Relaxed point defects in GeMg2O4 (Fd-3m)

Each is one defect in a periodic cell, named by the atoms that it adds and removes. Nearby atoms may have rearranged, and its site needn't be the most stable one. Unless it was free, the lattice is the bulk crystal's, which may come from another functional.

Al in place of one Mg atom (AlGe26Mg51O104, charge +1), relaxed in r2SCAN:
182
Lattice="12.3718 4.1239 0 4.1239 0 12.3718 0 -12.3718 4.1239" pbc="T T T"
Ge 9.276 1.033 1.032
Mg 2.063 -4.126 2.064
O 4.122 -4.135 2.072
O 2.056 -2.071 2.058
O 6.19 -2.058 2.07
Mg 8.248 -2.062 2.063
O 10.304 -2.067 2.056
O 4.127 0.009 2.069
Mg 6.184 -0.007 2.055
O 8.236 0 2.069
O 12.377 0.002 2.058
O 10.308 2.07 2.07
Mg 12.368 2.06 2.061
Ge 7.219 -5.154 3.092
Ge 3.093 -1.043 3.095
Ge 11.337 -1.03 3.095
O 4.126 -10.306 4.137
O 6.17 -8.259 4.146
O 2.066 -8.246 4.137
Mg 8.242 -8.248 4.127
O 10.299 -8.243 4.132
Mg 2.054 -6.188 4.122
O 4.114 -6.203 4.147
O 8.246 -6.194 4.134
Mg 10.306 -6.186 4.122
O 12.365 -6.18 4.119
O 2.072 -4.135 4.125
Mg 4.126 -4.132 4.13
O 6.179 -4.124 4.134
O 10.312 -4.128 4.122
Mg 12.367 -4.126 4.125
O 4.128 -2.075 4.134
Mg 6.182 -2.06 4.124
O 8.237 -2.053 4.121
O 12.375 -2.069 4.129
O 2.07 0.01 4.128
O 6.17 0.021 4.115
Mg 8.243 0.004 4.124
O 10.3 0.009 4.129
O 8.226 2.078 4.133
Mg 10.308 2.065 4.125
O 12.37 2.065 4.12
Ge 1.025 -11.345 5.15
Ge 5.156 -7.217 5.186
Ge 9.276 -3.09 5.155
Ge 13.405 1.028 5.156
Ge 5.156 1.061 5.157
O 2.066 -10.307 6.19
Mg 4.106 -10.328 6.172
O 6.155 -10.314 6.184
Mg 2.047 -8.266 6.171
O 12.365 -8.253 6.192
O 8.224 -8.239 6.2
Mg 10.304 -8.249 6.188
O 2.059 -6.217 6.185
O 6.187 -6.184 6.216
Mg 8.25 -6.178 6.186
O 10.3 -6.193 6.182
O 4.133 -4.145 6.202
Mg 6.193 -4.117 6.187
O 8.242 -4.127 6.195
O 12.385 -4.122 6.193
O 2.073 -2.061 6.193
Mg 4.124 -2.062 6.186
O 6.176 -2.063 6.18
O 10.315 -2.057 6.193
Mg 12.366 -2.064 6.179
O 4.114 0.021 6.17
O 8.247 0.011 6.178
Mg 10.31 0 6.186
O 12.373 -0.011 6.194
Mg 8.254 2.064 6.193
O 10.305 2.057 6.179
Mg 14.427 4.117 6.185
O 4.123 -8.25 6.311
Ge 7.185 -9.281 7.215
Ge 3.091 -5.185 7.215
Ge 11.334 -5.157 7.216
Ge 7.216 -1.028 7.216
Mg 2.046 -10.326 8.231
O 4.124 -10.185 8.248
O 10.317 -8.25 8.242
Mg 12.373 -8.252 8.246
O 2.187 -8.249 8.248
Al 4.124 -8.248 8.248
O 6.06 -8.247 8.248
O 4.124 -6.311 8.248
O 8.236 -6.19 8.245
O 6.178 -4.134 8.244
Mg 10.312 -2.065 8.247
O 12.394 -2.077 8.239
O 4.12 -2.049 8.237
Mg 4.122 0.008 8.243
O 6.176 0.012 8.247
O 10.32 -0.009 8.243
Mg 12.377 -0.004 8.248
Mg 14.438 2.061 8.248
Mg 6.201 -6.17 8.264
O 12.384 -6.182 8.252
Mg 8.247 -4.119 8.25
O 10.303 -4.121 8.254
O 8.25 -2.064 8.253
O 14.45 -0.021 8.258
O 12.384 2.052 8.251
Ge 9.286 -7.215 9.28
Ge 5.154 -3.082 9.277
Ge 13.435 -3.091 9.28
Ge 9.283 1.03 9.278
O 4.124 -8.247 10.185
O 6.188 -10.279 10.311
Mg 6.201 -8.23 10.326
O 8.235 -8.25 10.304
O 12.378 -8.245 10.301
Mg 4.142 -6.168 10.324
O 6.182 -6.189 10.305
O 10.319 -6.178 10.314
Mg 12.37 -6.194 10.31
O 14.433 -6.188 10.28
O 4.121 -4.133 10.303
O 8.254 -4.119 10.304
Mg 10.315 -4.122 10.308
O 12.396 -4.133 10.295
O 6.192 -2.053 10.314
Mg 8.251 -2.06 10.311
O 10.311 -2.07 10.301
O 14.464 -2.058 10.313
O 4.127 0.011 10.301
Mg 6.186 0.002 10.308
O 8.243 -0.002 10.315
O 12.383 0.001 10.303
Mg 14.436 0.007 10.318
O 10.316 2.067 10.316
Mg 12.373 2.062 10.309
O 14.43 2.058 10.303
Ge 3.091 -9.28 11.311
Ge 11.344 -9.283 11.341
Ge 7.222 -5.15 11.345
Ge 11.343 -1.032 11.339
Ge 15.462 3.097 11.34
O 4.134 -10.293 12.349
Mg 6.194 -10.308 12.375
O 8.245 -10.302 12.368
O 6.182 -8.25 12.36
Mg 8.253 -8.246 12.371
O 10.308 -8.244 12.374
O 14.44 -8.247 12.362
O 4.122 -6.19 12.359
O 8.254 -6.192 12.377
Mg 10.314 -6.186 12.374
O 12.373 -6.177 12.362
Mg 4.125 -4.12 12.374
O 6.18 -4.12 12.377
O 10.321 -4.129 12.364
Mg 12.378 -4.124 12.368
O 14.45 -4.113 12.351
O 4.128 -2.064 12.374
Mg 6.186 -2.062 12.372
O 8.244 -2.06 12.37
O 12.383 -2.069 12.372
Mg 14.436 -2.053 12.378
O 6.192 -0.004 12.367
Mg 8.247 -0.004 12.37
O 10.304 0.002 12.375
O 14.44 -0.002 12.368
Mg 10.308 2.053 12.366
O 12.361 2.07 12.371
Ge 5.157 -7.215 13.41
Ge 13.402 -7.218 13.403
Ge 9.282 -3.098 13.405
Mg 4.121 -10.307 14.429
O 6.178 -10.313 14.425
O 4.12 -8.252 14.441
O 12.363 -8.251 14.441
O 8.252 -8.244 14.427
Mg 10.308 -8.249 14.435
O 6.195 -6.183 14.443
Mg 8.251 -6.19 14.439
O 10.304 -6.194 14.434
O 14.44 -6.178 14.434
O 12.381 -4.121 14.426
Mg 14.436 -4.122 14.432
Ge 7.216 -9.281 15.459
